Relaxed structures: Im-3m Mo(111) on R-3 MnTiO3(0001)

4 cells of Mo(111) on 3 of MnTiO3(0001), with [1-10] along [10-10]; the film is strained by −0.6% and −0.6% in the plane and +0.5% along its normal. The learned potential PET-MAD placed the film on the substrate, for up to three pairs of terminations. DFT then relaxed up to 6 Å on each side of the interface, with the rest of the substrate held and the rest of the film rigid, and the same atoms of each slab alone.

The interface (Mn24Mo52O72Ti24), relaxed in r2SCAN+rVV10:
172
Lattice="0 8.8559 0 -7.6695 -4.428 0 0 0 43.2" pbc="T T F"
Mn -5.116 -0.001 7.097
Mn -0.003 -0.001 7.097
Mn -2.56 4.427 7.097
O -6.019 -1.655 7.375
O -3.23 0.045 7.373
O -6.096 1.609 7.372
O -0.983 1.609 7.372
O -3.463 2.773 7.375
O -5.787 4.473 7.373
O -0.673 4.473 7.373
O -3.54 6.037 7.372
O -0.906 7.2 7.375
Ti -2.56 -1.476 8.173
Ti -5.116 2.952 8.173
Ti -0.003 2.952 8.173
Ti -5.116 -2.952 8.69
Ti -2.559 1.476 8.69
Ti -0.003 5.904 8.69
O -6.808 -2.814 9.543
O -4.146 -1.554 9.543
O -6.943 -0.06 9.542
O -1.83 -0.06 9.542
O -4.251 1.614 9.543
O -6.702 2.873 9.543
O -1.589 2.873 9.543
O -4.387 4.368 9.542
O -1.695 6.042 9.543
Mn -5.113 0.001 10.475
Mn 0 0.001 10.475
Mn -2.557 4.429 10.475
Mn -2.557 -1.475 11.045
Mn -5.113 2.953 11.045
Mn 0 2.953 11.045
O -5.793 -1.405 11.944
O -3.556 0.113 11.944
O -5.99 1.292 11.944
O -0.877 1.292 11.944
O -3.237 3.023 11.944
O -6.112 4.542 11.944
O -0.999 4.541 11.944
O -3.433 5.72 11.944
O -0.68 7.45 11.944
Ti -5.113 -2.952 12.776
Ti -2.557 1.476 12.776
Ti 0 5.904 12.776
Ti -5.113 0 13.325
Ti 0 0 13.325
Ti -2.557 4.428 13.325
O -6.67 -3.066 14.158
O -4.433 -1.547 14.158
O -6.792 0.184 14.158
O -1.679 0.184 14.158
O -4.114 1.362 14.158
O -6.989 2.881 14.158
O -1.876 2.882 14.158
O -4.236 4.612 14.158
O -1.557 5.79 14.158
Mn -2.557 -1.476 15.057
Mn -5.113 2.952 15.057
Mn 0 2.952 15.057
Mn -5.113 -2.952 15.759
Mn -2.557 1.476 15.759
Mn 0 5.904 15.759
O -6.112 -1.363 16.659
O -3.433 -0.184 16.659
O -5.793 1.546 16.659
O -0.68 1.547 16.659
O -3.556 3.066 16.659
O -5.99 4.244 16.659
O -0.877 4.244 16.659
O -3.237 5.974 16.659
O -0.999 7.493 16.659
Ti -5.113 0 17.491
Ti 0 0 17.491
Ti -2.557 4.428 17.491
Ti -2.557 -1.476 18.04
Ti -5.113 2.952 18.04
Ti 0 2.952 18.04
O -6.989 -3.023 18.873
O -4.236 -1.292 18.873
O -6.67 -0.114 18.873
O -1.557 -0.114 18.873
O -4.433 1.405 18.873
O -6.792 3.136 18.873
O -1.679 3.136 18.873
O -4.114 4.314 18.873
O -1.876 5.834 18.873
Mn -5.116 5.901 19.66
Mn -0.011 5.917 19.731
Mn -2.546 1.474 19.776
Mn -5.081 0.037 20.46
Mn -7.659 4.416 20.481
Mn -2.573 4.404 20.455
O -5.989 -1.644 21.196
O -6.067 1.613 21.342
O -1.005 1.609 21.342
O -5.737 4.449 21.317
O -0.706 4.525 21.306
O -3.479 6.03 21.31
O -0.895 7.199 21.339
O -3.233 0.099 21.378
O -3.426 2.784 21.451
Ti -7.644 -1.453 22.091
Ti -2.534 -1.406 22.281
Ti -5.132 2.951 22.304
Ti -4.995 5.956 22.497
Ti -7.609 1.453 22.649
Ti -2.613 1.488 22.762
O -6.727 -2.712 23.321
O -6.952 -0.076 23.433
O -4.183 -1.564 23.471
O -1.802 -0.05 23.51
O -6.709 2.863 23.466
O -1.568 2.859 23.627
O -4.441 4.487 23.632
O -1.581 6.182 23.642
O -4.23 1.627 23.683
Mn -7.564 -4.311 24.015
Mn -2.512 4.59 24.447
Mn -5.978 -1.348 24.678
Mo -4.768 0.792 25.516
Mo -1.034 2.657 25.646
Mo -1.172 7.139 25.57
Mo -4.973 4.893 25.657
Mo -3.645 -1.682 26.415
Mo -7.466 0.512 26.427
Mo -7.472 -3.899 26.549
Mo -3.61 2.767 26.527
Mo -6.16 -1.646 27.346
Mo -2.346 0.528 27.299
Mo -6.213 2.747 27.291
Mo -2.346 4.953 27.317
Mo -4.913 0.531 28.226
Mo -1.091 7.16 28.208
Mo -1.059 2.742 28.266
Mo -4.919 4.969 28.257
Mo -3.626 -1.681 29.104
Mo -7.468 0.534 29.101
Mo -3.641 2.737 29.141
Mo -7.473 -3.904 29.172
Mo -6.185 -1.679 30.049
Mo -2.356 0.525 30.034
Mo -6.198 2.74 30.03
Mo -2.356 4.955 30.033
Mo -4.922 0.514 30.942
Mo -1.087 2.728 30.942
Mo -4.922 4.942 30.942
Mo -1.087 7.156 30.942
Mo -7.478 -3.915 31.898
Mo -3.643 -1.701 31.898
Mo -7.478 0.513 31.898
Mo -3.643 2.727 31.898
Mo -6.2 -1.701 32.792
Mo -2.365 0.513 32.792
Mo -6.2 2.727 32.792
Mo -2.365 4.941 32.792
Mo -4.921 0.512 33.695
Mo -1.086 2.726 33.695
Mo -4.921 4.94 33.695
Mo -1.086 7.154 33.695
Mo -7.477 -3.916 34.69
Mo -3.643 -1.702 34.69
Mo -7.477 0.512 34.69
Mo -3.643 2.726 34.69
Mo -6.199 -1.705 35.428
Mo -2.364 0.509 35.428
Mo -6.199 2.724 35.428
Mo -2.364 4.937 35.428
Mo -4.917 0.509 36.149
Mo -1.082 2.723 36.149
Mo -4.917 4.937 36.149
Mo -1.082 7.151 36.149

The strained slab of Im-3m Mo(111) alone (Mo52), relaxed in r2SCAN+rVV10:
52
Lattice="0 8.8559 0 -7.6695 -4.428 0 0 0 24" pbc="T T F"
Mo -4.88 0.592 6.786
Mo -1.046 2.806 6.786
Mo -4.88 5.02 6.786
Mo -1.046 7.234 6.786
Mo -7.447 -3.853 7.519
Mo -3.612 -1.639 7.519
Mo -7.447 0.575 7.519
Mo -3.612 2.789 7.519
Mo -6.158 -1.622 8.253
Mo -2.324 0.592 8.253
Mo -6.158 2.806 8.253
Mo -2.324 5.02 8.253
Mo -4.891 0.573 9.254
Mo -1.056 2.787 9.254
Mo -4.891 5.001 9.254
Mo -1.056 7.215 9.254
Mo -7.451 -3.86 10.143
Mo -3.616 -1.646 10.143
Mo -7.451 0.568 10.142
Mo -3.616 2.782 10.143
Mo -6.172 -1.646 11.075
Mo -2.337 0.568 11.075
Mo -6.172 2.782 11.075
Mo -2.337 4.996 11.075
Mo -4.9 0.559 11.99
Mo -1.065 2.773 11.99
Mo -4.9 4.987 11.99
Mo -1.065 7.201 11.99
Mo -7.456 -3.87 12.946
Mo -3.621 -1.657 12.946
Mo -7.456 0.557 12.946
Mo -3.621 2.772 12.946
Mo -6.178 -1.656 13.84
Mo -2.343 0.558 13.84
Mo -6.178 2.772 13.84
Mo -2.343 4.986 13.84
Mo -4.899 0.556 14.744
Mo -1.064 2.77 14.744
Mo -4.899 4.984 14.744
Mo -1.064 7.198 14.744
Mo -7.455 -3.871 15.739
Mo -3.62 -1.657 15.739
Mo -7.455 0.557 15.739
Mo -3.62 2.771 15.739
Mo -6.177 -1.66 16.477
Mo -2.342 0.554 16.477
Mo -6.177 2.768 16.477
Mo -2.342 4.982 16.477
Mo -4.894 0.553 17.197
Mo -1.06 2.767 17.197
Mo -4.894 4.981 17.197
Mo -1.06 7.195 17.197
